Relaxed structures from a DFT study of SiCl2N(CH3)2 adsorbed on Si-terminated Mo3Si(110)

They can include metastable forms and reference structures, such as a clean host or a free molecule. Learned potentials proposed many of the starting structures, and made any amorphous part.

A slab (C2Cl2H6Mo48NSi25), relaxed in rev-vdW-DF2 with the first 32 atoms held:
84
Lattice="11.9807 0 0 -3.9936 11.2955 0 0 0 25" pbc="T T F"
Si 5.99 0 6
Si 9.984 1.412 6
Si 1.997 2.824 6
Si 5.99 4.236 6
Si -1.997 5.648 6
Si 1.997 7.06 6
Si 5.99 8.472 6
Si -1.997 9.884 6
Mo 0.499 0.706 6.865
Mo 3.494 0.706 6.865
Mo -0.499 3.53 6.865
Mo 8.486 3.53 6.865
Mo 4.493 6.354 6.865
Mo 7.488 6.354 6.865
Mo 0.499 9.178 6.865
Mo 3.494 9.178 6.865
Mo 7.987 0.706 7.729
Mo 5.99 2.118 7.729
Mo 3.994 3.53 7.729
Mo 1.997 4.942 7.729
Mo 0 6.354 7.729
Mo -1.997 7.766 7.729
Mo 7.987 9.178 7.729
Mo 5.99 10.589 7.729
Mo 1.498 2.118 8.594
Mo 10.483 2.118 8.594
Mo 6.489 4.942 8.594
Mo 9.485 4.942 8.594
Mo 2.496 7.766 8.594
Mo 5.491 7.766 8.594
Mo -1.498 10.589 8.594
Mo 1.498 10.589 8.594
Si 0.002 0.017 9.441
Si 7.992 2.836 9.448
Si -0.009 4.218 9.441
Si 4.008 5.657 9.439
Si 7.98 7.05 9.433
Si 0.006 8.485 9.429
Si 3.987 9.873 9.436
Si 3.992 1.41 9.459
Mo 9.407 0.643 10.321
Mo 6.533 0.792 10.29
Mo 5.453 3.443 10.326
Mo 2.568 3.594 10.31
Mo 1.434 6.265 10.311
Mo -1.438 6.441 10.312
Mo -2.556 9.098 10.32
Mo 6.55 9.265 10.32
Mo 1.992 9.164 11.144
Mo 1.989 0.699 11.169
Mo -0.007 2.114 11.168
Mo 9.982 3.531 11.171
Mo 7.994 4.947 11.162
Mo 6 6.363 11.159
Mo 3.995 7.762 11.152
Mo -0.005 10.587 11.162
Mo 0.464 4.882 12.109
Mo 3.556 5.014 12.067
Mo 8.448 7.711 12.107
Mo -0.447 7.836 12.098
Mo 4.444 10.505 12.08
Mo 7.522 10.663 12.118
Mo 4.444 2.043 12.167
Mo 7.523 2.233 12.224
Si 6.072 0.034 12.623
Si 9.911 1.351 12.713
Si 2.042 2.901 12.68
Si -1.932 5.723 12.676
Si 1.96 6.989 12.68
Si 6.037 8.54 12.691
Si -2.043 9.825 12.695
Si 5.98 4.282 12.757
Si 6.664 2.46 14.544
N 6.251 4.311 14.72
H 8.355 4.619 14.675
H 7.379 6.106 14.848
Cl 4.608 1.739 14.867
H 4.157 4.37 15.09
C 7.465 5.051 15.153
H 5.032 5.906 15.372
C 5.083 4.811 15.482
H 7.568 4.979 16.245
Cl 7.501 1.979 16.413
H 5.186 4.553 16.548

A slab (C2Cl2H6Mo48NSi25), relaxed in rev-vdW-DF2 with the first 32 atoms held:
84
Lattice="11.9807 0 0 -3.9936 11.2955 0 0 0 25" pbc="T T F"
Si 5.99 0 6
Si 9.984 1.412 6
Si 1.997 2.824 6
Si 5.99 4.236 6
Si -1.997 5.648 6
Si 1.997 7.06 6
Si 5.99 8.472 6
Si -1.997 9.884 6
Mo 0.499 0.706 6.865
Mo 3.494 0.706 6.865
Mo -0.499 3.53 6.865
Mo 8.486 3.53 6.865
Mo 4.493 6.354 6.865
Mo 7.488 6.354 6.865
Mo 0.499 9.178 6.865
Mo 3.494 9.178 6.865
Mo 7.987 0.706 7.729
Mo 5.99 2.118 7.729
Mo 3.994 3.53 7.729
Mo 1.997 4.942 7.729
Mo 0 6.354 7.729
Mo -1.997 7.766 7.729
Mo 7.987 9.178 7.729
Mo 5.99 10.589 7.729
Mo 1.498 2.118 8.594
Mo 10.483 2.118 8.594
Mo 6.489 4.942 8.594
Mo 9.485 4.942 8.594
Mo 2.496 7.766 8.594
Mo 5.491 7.766 8.594
Mo -1.498 10.589 8.594
Mo 1.498 10.589 8.594
Si 0.014 0.012 9.441
Si 3.979 1.401 9.438
Si 7.994 2.833 9.427
Si -0.009 4.23 9.441
Si 3.995 5.662 9.436
Si 7.989 7.043 9.435
Si 0.006 8.479 9.445
Si 3.985 9.875 9.43
Mo 9.427 0.617 10.319
Mo 6.549 0.786 10.317
Mo 5.423 3.441 10.312
Mo 2.519 3.628 10.313
Mo 1.417 6.289 10.316
Mo -1.412 6.426 10.331
Mo -2.535 9.08 10.315
Mo 6.552 9.264 10.312
Mo 7.982 4.929 11.142
Mo 5.996 6.351 11.148
Mo 4.011 7.78 11.144
Mo 1.997 0.718 11.158
Mo -0.005 2.119 11.175
Mo 9.981 3.513 11.154
Mo 1.998 9.187 11.172
Mo -0.001 10.592 11.166
Mo 4.426 2.05 12.101
Mo 7.536 2.177 12.105
Mo 3.575 5.008 12.058
Mo 8.436 7.667 12.078
Mo 4.448 10.527 12.103
Mo 7.524 10.64 12.118
Mo -0.419 7.888 12.204
Mo 0.435 4.913 12.28
Si 6.033 0.08 12.691
Si 9.94 1.348 12.694
Si 2.031 2.911 12.702
Si 5.96 4.157 12.671
Si -1.986 5.675 12.67
Si 2.052 7.062 12.687
Si 6.046 8.533 12.686
Si -2.07 9.841 12.671
H 3.258 4.992 14.482
Si 0.593 5.904 14.546
N 2.246 6.874 14.63
H 4.329 6.441 14.67
Cl -0.605 7.721 14.844
C 3.378 5.979 14.977
H 1.7 8.895 15.02
H 3.428 8.509 15.24
C 2.401 8.139 15.389
H 3.385 5.786 16.062
Cl 0.497 5.048 16.467
H 2.225 7.959 16.461

A slab (C2Cl2H6Mo48NSi25), relaxed in rev-vdW-DF2 with the first 32 atoms held:
84
Lattice="11.9807 0 0 -3.9936 11.2955 0 0 0 25" pbc="T T F"
Si 5.99 0 6
Si 9.984 1.412 6
Si 1.997 2.824 6
Si 5.99 4.236 6
Si -1.997 5.648 6
Si 1.997 7.06 6
Si 5.99 8.472 6
Si -1.997 9.884 6
Mo 0.499 0.706 6.865
Mo 3.494 0.706 6.865
Mo -0.499 3.53 6.865
Mo 8.486 3.53 6.865
Mo 4.493 6.354 6.865
Mo 7.488 6.354 6.865
Mo 0.499 9.178 6.865
Mo 3.494 9.178 6.865
Mo 7.987 0.706 7.729
Mo 5.99 2.118 7.729
Mo 3.994 3.53 7.729
Mo 1.997 4.942 7.729
Mo 0 6.354 7.729
Mo -1.997 7.766 7.729
Mo 7.987 9.178 7.729
Mo 5.99 10.589 7.729
Mo 1.498 2.118 8.594
Mo 10.483 2.118 8.594
Mo 6.489 4.942 8.594
Mo 9.485 4.942 8.594
Mo 2.496 7.766 8.594
Mo 5.491 7.766 8.594
Mo -1.498 10.589 8.594
Mo 1.498 10.589 8.594
Si 0.007 0.01 9.444
Si 3.989 1.398 9.442
Si 7.995 2.84 9.44
Si -0.01 4.22 9.436
Si 4.004 5.661 9.441
Si 7.976 7.046 9.441
Si 0.009 8.483 9.434
Si 3.989 9.879 9.443
Mo 9.429 0.635 10.294
Mo 6.561 0.776 10.318
Mo 5.43 3.447 10.319
Mo 2.558 3.613 10.321
Mo 1.437 6.263 10.316
Mo -1.434 6.435 10.317
Mo -2.553 9.094 10.308
Mo 6.524 9.258 10.321
Mo 1.99 9.168 11.149
Mo 2.002 0.711 11.162
Mo 0.001 2.126 11.164
Mo 9.987 3.531 11.164
Mo 7.988 4.949 11.161
Mo 5.988 6.364 11.175
Mo 3.991 7.759 11.169
Mo 0.001 10.587 11.164
Mo 4.458 2.054 12.119
Mo 7.548 2.191 12.084
Mo 0.452 4.877 12.11
Mo 3.533 4.997 12.114
Mo 8.438 7.711 12.086
Mo -0.46 7.831 12.105
Mo 7.523 10.646 12.059
Mo 4.384 10.435 12.162
Si 6.045 0.064 12.697
Si 9.917 1.309 12.674
Si 2.045 2.884 12.693
Si 5.95 4.165 12.684
Si -1.958 5.718 12.688
Si 1.94 6.996 12.685
Si -2.05 9.824 12.681
Si 6.019 8.511 12.805
H 4.332 6.814 14.639
Si 4.417 9.863 14.599
N 5.705 8.434 14.757
H 6.008 6.367 15.067
C 5.213 7.113 15.22
H 7.341 9.739 15.177
H 7.703 7.994 15.311
C 6.944 8.77 15.507
Cl 2.722 8.997 15.521
Cl 5.033 11.231 16.073
H 4.946 7.163 16.286
H 6.725 8.818 16.583

A slab (C2Cl2H6Mo48NSi25), relaxed in rev-vdW-DF2 with the first 32 atoms held:
84
Lattice="11.9807 0 0 -3.9936 11.2955 0 0 0 25" pbc="T T F"
Si 5.99 0 6
Si 9.984 1.412 6
Si 1.997 2.824 6
Si 5.99 4.236 6
Si -1.997 5.648 6
Si 1.997 7.06 6
Si 5.99 8.472 6
Si -1.997 9.884 6
Mo 0.499 0.706 6.865
Mo 3.494 0.706 6.865
Mo -0.499 3.53 6.865
Mo 8.486 3.53 6.865
Mo 4.493 6.354 6.865
Mo 7.488 6.354 6.865
Mo 0.499 9.178 6.865
Mo 3.494 9.178 6.865
Mo 7.987 0.706 7.729
Mo 5.99 2.118 7.729
Mo 3.994 3.53 7.729
Mo 1.997 4.942 7.729
Mo 0 6.354 7.729
Mo -1.997 7.766 7.729
Mo 7.987 9.178 7.729
Mo 5.99 10.589 7.729
Mo 1.498 2.118 8.594
Mo 10.483 2.118 8.594
Mo 6.489 4.942 8.594
Mo 9.485 4.942 8.594
Mo 2.496 7.766 8.594
Mo 5.491 7.766 8.594
Mo -1.498 10.589 8.594
Mo 1.498 10.589 8.594
Si 0.01 0.011 9.432
Si 3.991 1.405 9.445
Si 7.986 2.84 9.44
Si -0.001 4.225 9.437
Si 4.007 5.657 9.437
Si 7.981 7.052 9.429
Si 0.016 8.483 9.443
Si 3.977 9.873 9.444
Mo 9.419 0.621 10.311
Mo 6.517 0.808 10.32
Mo 5.405 3.447 10.331
Mo 2.586 3.593 10.299
Mo 1.469 6.256 10.319
Mo -1.43 6.442 10.314
Mo -2.551 9.095 10.319
Mo 6.549 9.265 10.317
Mo -0.011 2.109 11.143
Mo 8 4.958 11.143
Mo 2.006 0.708 11.163
Mo 9.984 3.533 11.154
Mo 5.992 6.365 11.151
Mo 3.994 7.764 11.174
Mo 1.995 9.169 11.164
Mo 0.002 10.597 11.178
Mo 7.539 2.209 12.083
Mo 0.439 4.875 12.086
Mo 8.441 7.703 12.102
Mo -0.441 7.823 12.112
Mo 4.452 10.537 12.113
Mo 7.533 10.655 12.1
Mo 3.595 5.009 12.233
Mo 4.41 2.026 12.309
Si 1.989 2.908 12.616
Si 5.993 4.204 12.648
Si 6.053 0.055 12.682
Si 9.935 1.352 12.683
Si -1.953 5.719 12.684
Si 1.963 6.973 12.714
Si 6.035 8.536 12.691
Si -2.04 9.817 12.69
N 4.354 2.316 14.641
Si 3.758 4.107 14.563
H 2.408 1.419 14.795
H 3.788 0.311 15.016
H 6.42 2.781 14.986
C 3.409 1.323 15.229
H 5.956 1.089 15.293
C 5.629 2.135 15.389
Cl 2.011 4.066 15.784
Cl 5.076 5.171 15.851
H 3.337 1.464 16.32
H 5.479 2.375 16.453

A slab (C2Cl2H6Mo48NSi25), relaxed in rev-vdW-DF2 with the first 32 atoms held:
84
Lattice="11.9807 0 0 -3.9936 11.2955 0 0 0 25" pbc="T T F"
Si 5.99 0 6
Si 9.984 1.412 6
Si 1.997 2.824 6
Si 5.99 4.236 6
Si -1.997 5.648 6
Si 1.997 7.06 6
Si 5.99 8.472 6
Si -1.997 9.884 6
Mo 0.499 0.706 6.865
Mo 3.494 0.706 6.865
Mo -0.499 3.53 6.865
Mo 8.486 3.53 6.865
Mo 4.493 6.354 6.865
Mo 7.488 6.354 6.865
Mo 0.499 9.178 6.865
Mo 3.494 9.178 6.865
Mo 7.987 0.706 7.729
Mo 5.99 2.118 7.729
Mo 3.994 3.53 7.729
Mo 1.997 4.942 7.729
Mo 0 6.354 7.729
Mo -1.997 7.766 7.729
Mo 7.987 9.178 7.729
Mo 5.99 10.589 7.729
Mo 1.498 2.118 8.594
Mo 10.483 2.118 8.594
Mo 6.489 4.942 8.594
Mo 9.485 4.942 8.594
Mo 2.496 7.766 8.594
Mo 5.491 7.766 8.594
Mo -1.498 10.589 8.594
Mo 1.498 10.589 8.594
Si 0.002 0.002 9.448
Si 3.993 1.393 9.443
Si 7.989 2.826 9.448
Si -0.004 4.23 9.423
Si 4.006 5.656 9.435
Si 7.97 7.053 9.443
Si 0.003 8.486 9.436
Si 3.976 9.858 9.428
Mo 9.423 0.617 10.265
Mo 6.57 0.774 10.331
Mo 5.457 3.425 10.327
Mo 2.564 3.611 10.316
Mo 1.435 6.265 10.318
Mo -1.443 6.445 10.316
Mo -2.583 9.111 10.327
Mo 6.527 9.276 10.331
Mo 0.018 2.127 11.14
Mo 9.986 3.55 11.14
Mo 1.994 0.701 11.17
Mo 7.984 4.938 11.17
Mo 5.983 6.341 11.16
Mo 3.984 7.751 11.159
Mo 1.987 9.164 11.159
Mo -0.009 10.579 11.16
Mo 4.447 2.025 12.105
Mo 0.453 4.876 12.099
Mo 3.539 4.996 12.112
Mo 8.413 7.691 12.105
Mo -0.463 7.826 12.112
Mo 7.564 2.193 12.207
Mo 4.425 10.492 12.178
Mo 7.534 10.69 12.212
Si 9.961 1.382 12.541
Si 6.027 0.045 12.69
Si 2.046 2.883 12.688
Si 5.934 4.157 12.7
Si -1.958 5.714 12.688
Si 1.948 6.991 12.693
Si 6.021 8.519 12.689
Si -2.053 9.804 12.7
Si 4.781 10.981 14.569
Cl 8.1 1.766 15.021
Cl 6.973 11.034 15.001
H 4.218 7.99 15.739
H 2.153 9.454 15.747
N 4.175 10.117 15.94
H 5.805 8.768 16.024
H 2.363 11.207 16.041
C 4.737 8.811 16.274
C 2.758 10.212 16.283
H 4.631 8.63 17.358
H 2.63 10.047 17.366
